Relaxed structures: F-43m BAs(111)A on Fd-3m Ge(111)

4 cells of BAs(111)A on 3 of Ge(111), with [1-10] along [1-21]; the film is strained by +2.5% and +2.5% in the plane and −0.4% along its normal. The learned potential PET-MAD placed the film on the substrate, for up to three pairs of terminations. DFT then relaxed up to 6 Å on each side of the interface, with the rest of the substrate held and the rest of the film rigid, and the same atoms of each slab alone.

The interface (32 As, 32 B, 42 Ge and 3 H atoms), relaxed in r2SCAN+rVV10:
109
Lattice="0 6.9296 0 -6.0012 -3.4648 0 0 0 57.6" pbc="T T F"
H -5.991 1.156 6.514
H -1.99 1.156 6.514
H -3.99 4.621 6.514
Ge -5.992 1.157 8.055
Ge -1.992 1.157 8.055
Ge -3.992 4.622 8.055
Ge -5.993 -1.153 8.835
Ge -3.993 2.312 8.835
Ge -1.992 5.776 8.835
Ge -5.994 -1.154 11.28
Ge -3.993 2.311 11.28
Ge -1.993 5.775 11.28
Ge -3.994 0.001 12.102
Ge -5.994 3.465 12.102
Ge -1.993 3.465 12.102
Ge -4.001 0 14.551
Ge 0 0 14.551
Ge -2 3.465 14.551
Ge -4.001 -2.31 15.367
Ge -2 1.155 15.367
Ge 0 4.62 15.367
Ge -4.001 -2.31 17.817
Ge -2 1.155 17.817
Ge 0 4.62 17.817
Ge -2 -1.155 18.634
Ge -4.001 2.31 18.634
Ge 0 2.31 18.634
Ge -2 -1.155 21.084
Ge -4.001 2.31 21.084
Ge 0 2.31 21.084
Ge -4.001 0 21.901
Ge 0 0 21.901
Ge -2 3.465 21.901
Ge -3.992 -0.022 24.336
Ge -5.983 3.459 24.333
Ge -1.992 3.454 24.396
Ge -4.008 -2.314 25.179
Ge -5.975 1.145 25.181
Ge -1.98 1.127 25.184
Ge -4.925 -1.754 27.383
Ge -5.618 0.869 27.623
Ge -1.544 0.965 27.627
Ge -3.72 1.589 28.919
As -1.25 3.042 28.973
Ge -1.241 5.904 28.956
Ge -3.433 4.289 29.073
B -3.845 1.103 30.981
B -0.866 2.81 31.036
B -0.882 6.234 31.024
B -3.82 4.504 31.089
As -4.834 -0.659 31.622
As -1.862 1.058 31.684
As -4.872 2.797 31.711
As -1.85 4.528 31.807
B -4.85 -0.665 33.736
B -1.848 1.063 33.769
B -4.865 2.79 33.784
B -1.84 4.518 33.84
As -5.85 -2.398 34.441
As -2.853 -0.668 34.449
As -5.843 1.055 34.464
As -2.858 2.786 34.459
B -5.852 -2.405 36.524
B -2.851 -0.673 36.524
B -5.852 1.059 36.524
B -2.851 2.792 36.524
As -3.851 1.06 37.197
As -0.851 2.792 37.197
As -3.851 4.524 37.197
As -0.851 6.257 37.197
B -3.851 1.059 39.272
B -0.851 2.792 39.272
B -3.851 4.524 39.272
B -0.851 6.257 39.272
As -4.852 -0.673 39.945
As -1.851 1.06 39.945
As -4.852 2.792 39.945
As -1.851 4.524 39.945
B -4.852 -0.673 42.019
B -1.851 1.059 42.019
B -4.852 2.792 42.019
B -1.851 4.524 42.019
As -5.852 -2.405 42.692
As -2.851 -0.673 42.692
As -5.852 1.06 42.692
As -2.851 2.792 42.692
B -5.852 -2.405 44.767
B -2.851 -0.673 44.767
B -5.852 1.059 44.767
B -2.851 2.792 44.767
As -3.851 1.06 45.44
As -0.851 2.792 45.44
As -3.851 4.524 45.44
As -0.851 6.257 45.44
B -3.855 1.067 47.523
B -0.849 2.79 47.481
B -3.855 4.514 47.523
B -0.842 6.255 47.523
As -4.845 -0.672 48.19
As -1.851 1.056 48.19
As -4.852 2.793 48.187
As -1.851 4.528 48.188
B -5.386 -0.672 50.159
B -1.58 1.527 50.157
B -4.853 2.792 50.214
B -1.586 4.065 50.157
As -5.838 -2.423 51.096
As -5.842 1.082 51.091
As -2.877 2.796 51.096

The strained slab of F-43m BAs(111)A alone (32 As and 32 B atoms), relaxed in r2SCAN+rVV10:
64
Lattice="0 6.9296 0 -6.0012 -3.4648 0 0 0 35.84" pbc="T T F"
As -1.831 1.047 7.087
B -0.962 -0.459 8.623
B -3.571 1.046 8.623
B -0.962 2.551 8.623
B -3.832 4.511 8.961
As -4.839 -0.675 9.143
As -4.839 2.767 9.142
As -1.818 4.511 9.142
As -1.832 1.046 9.722
B -4.833 -0.684 11.342
B -4.833 2.778 11.342
B -1.829 4.511 11.342
B -1.831 1.046 11.668
As -5.832 1.047 12.025
As -5.807 -2.418 12.099
As -2.844 -0.708 12.099
As -2.844 2.801 12.099
B -5.832 -2.418 14.16
B -2.831 -0.685 14.16
B -5.832 1.047 14.16
B -2.831 2.78 14.16
As -3.831 1.048 14.833
As -0.831 2.78 14.833
As -3.831 4.512 14.833
As -0.831 6.245 14.833
B -3.831 1.047 16.907
B -0.831 2.78 16.907
B -3.831 4.512 16.907
B -0.831 6.244 16.907
As -4.832 -0.685 17.58
As -1.831 1.047 17.58
As -4.832 2.78 17.58
As -1.831 4.512 17.58
B -4.831 -0.685 19.655
B -1.831 1.047 19.655
B -4.831 2.78 19.655
B -1.831 4.512 19.655
As -5.832 -2.417 20.328
As -2.831 -0.685 20.328
As -5.832 1.047 20.328
As -2.831 2.78 20.328
B -5.832 -2.418 22.402
B -2.831 -0.685 22.402
B -5.832 1.047 22.402
B -2.831 2.78 22.402
As -3.831 1.048 23.075
As -0.831 2.78 23.075
As -3.831 4.512 23.075
As -0.831 6.245 23.075
B -0.829 2.777 25.117
B -3.835 1.055 25.159
B -3.835 4.502 25.158
B -0.821 6.243 25.158
As -4.824 -0.684 25.826
As -1.831 1.044 25.825
As -4.831 2.781 25.822
As -1.831 4.516 25.823
B -5.366 -0.685 27.794
B -1.56 1.514 27.792
B -4.832 2.78 27.85
B -1.566 4.052 27.792
As -5.817 -2.435 28.731
As -5.821 1.07 28.726
As -2.857 2.784 28.731

The interface (32 As, 32 B, 42 Ge and 3 H atoms), relaxed in r2SCAN+rVV10:
109
Lattice="0 6.9296 0 -6.0012 -3.4648 0 0 0 60.48" pbc="T T F"
H -5.991 1.156 7.762
H -1.99 1.156 7.762
H -3.99 4.621 7.762
Ge -5.992 1.157 9.304
Ge -1.992 1.157 9.304
Ge -3.992 4.622 9.304
Ge -5.993 -1.153 10.083
Ge -3.993 2.312 10.083
Ge -1.992 5.776 10.083
Ge -5.994 -1.154 12.528
Ge -3.993 2.311 12.528
Ge -1.993 5.775 12.528
Ge -3.994 0.001 13.35
Ge -5.994 3.465 13.35
Ge -1.993 3.465 13.35
Ge -4.001 0 15.799
Ge 0 0 15.799
Ge -2 3.465 15.799
Ge -4.001 -2.31 16.616
Ge -2 1.155 16.616
Ge 0 4.62 16.616
Ge -4.001 -2.31 19.066
Ge -2 1.155 19.066
Ge 0 4.62 19.066
Ge -2 -1.155 19.883
Ge -4.001 2.31 19.883
Ge 0 2.31 19.883
Ge -2 -1.155 22.333
Ge -4.001 2.31 22.333
Ge 0 2.31 22.333
Ge -4.001 0 23.149
Ge 0 0 23.149
Ge -2 3.465 23.149
Ge -4.046 0.033 25.598
Ge -1.944 3.485 25.599
Ge -0.005 6.869 25.598
Ge -4.004 -2.311 26.279
Ge -2.003 1.155 26.332
Ge -0.001 4.619 26.656
Ge -1.996 1.151 28.734
Ge -3.999 4.613 28.66
Ge -5.997 1.15 29.254
Ge -5.978 -1.404 29.735
Ge -2.237 -1.052 29.728
Ge -3.801 2.453 29.735
B -2.857 -0.701 31.75
B -5.979 -2.115 31.756
B -3.181 2.818 31.754
As -4.008 -2.31 32.469
As -0.959 -0.433 32.504
As -3.9 1.04 32.504
As -1.133 2.899 32.499
B -4.004 -2.308 34.55
B -0.969 -0.536 34.559
B -3.987 1.104 34.559
B -1.054 2.903 34.557
As -5.028 -0.593 35.23
As -4.977 2.877 35.228
As -2.008 4.651 35.23
As -2.002 1.16 35.267
B -5.004 -0.576 37.31
B -2.004 1.157 37.31
B -5.004 2.889 37.31
B -2.004 4.621 37.31
As -3.004 -0.576 37.983
As -0.003 1.157 37.983
As -3.004 2.889 37.983
As -0.003 4.622 37.983
B -3.004 -0.576 40.058
B -0.003 1.157 40.058
B -3.004 2.889 40.058
B -0.003 4.621 40.058
As -4.004 -2.308 40.731
As -1.003 -0.576 40.731
As -4.004 1.157 40.731
As -1.003 2.889 40.731
B -4.004 -2.308 42.805
B -1.003 -0.576 42.805
B -4.004 1.156 42.805
B -1.003 2.889 42.805
As -5.004 -0.576 43.478
As -2.004 1.157 43.478
As -5.004 2.889 43.478
As -2.004 4.622 43.478
B -5.004 -0.576 45.553
B -2.004 1.157 45.553
B -5.004 2.889 45.553
B -2.004 4.621 45.553
As -3.004 -0.576 46.226
As -0.003 1.157 46.226
As -3.004 2.889 46.226
As -0.003 4.622 46.226
B -5.997 -2.31 48.303
B -3.009 -0.582 48.303
B -3.006 2.892 48.305
B -0.004 4.619 48.274
As -1.008 -0.569 48.919
As -3.998 1.157 48.922
As -1.006 2.884 48.923
As -4.003 -2.308 49.092
B -1.038 -0.51 50.946
B -3.932 1.152 50.947
B -1.034 2.822 50.949
B -3.999 4.616 51.407
As -5.081 -0.439 51.746
As -5.084 2.747 51.744
As -1.832 4.621 51.743
As -2.002 1.157 51.827
B 0.001 4.617 52.758

The strained slab of F-43m BAs(111)A alone (32 As and 32 B atoms), relaxed in r2SCAN+rVV10:
64
Lattice="0 6.9296 0 -6.0012 -3.4648 0 0 0 33.6" pbc="T T F"
B -2.955 -0.487 6.598
B -0.112 1.155 6.599
B -2.954 2.796 6.599
As -4.119 1.156 6.662
As -0.951 2.984 6.661
As -0.95 6.256 6.662
As -4.008 -2.31 6.8
B -4.011 1.154 8.83
B -1.003 2.891 8.829
B -1.003 6.347 8.83
B -4.006 -2.311 8.918
As -5.011 -0.57 9.52
As -2.005 1.154 9.507
As -5.011 2.878 9.52
As -1.995 4.619 9.52
B -5.005 -0.578 11.591
B -2.004 1.154 11.591
B -5.005 2.886 11.591
B -2.004 4.619 11.591
As -3.004 -0.578 12.264
As -0.004 1.154 12.264
As -3.004 2.887 12.264
As -0.004 4.619 12.264
B -3.004 -0.578 14.338
B -0.004 1.154 14.338
B -3.004 2.886 14.338
B -0.004 4.619 14.338
As -4.005 -2.31 15.011
As -1.004 -0.578 15.011
As -4.005 1.154 15.011
As -1.004 2.887 15.011
B -4.005 -2.311 17.086
B -1.004 -0.578 17.086
B -4.005 1.154 17.086
B -1.004 2.886 17.086
As -5.005 -0.578 17.759
As -2.004 1.154 17.759
As -5.005 2.887 17.759
As -2.004 4.619 17.759
B -5.005 -0.578 19.833
B -2.004 1.154 19.833
B -5.005 2.886 19.833
B -2.004 4.619 19.833
As -3.004 -0.578 20.506
As -0.004 1.154 20.506
As -3.004 2.887 20.506
As -0.004 4.619 20.506
B -5.998 -2.312 22.583
B -3.009 -0.585 22.583
B -3.006 2.889 22.585
B -0.005 4.616 22.555
As -1.008 -0.571 23.199
As -3.998 1.154 23.202
As -1.006 2.881 23.203
As -4.004 -2.31 23.372
B -1.038 -0.513 25.226
B -3.932 1.15 25.227
B -1.035 2.82 25.23
B -3.999 4.614 25.688
As -5.082 -0.442 26.027
As -5.084 2.745 26.024
As -1.833 4.618 26.023
As -2.003 1.155 26.108
B 0 4.614 27.039
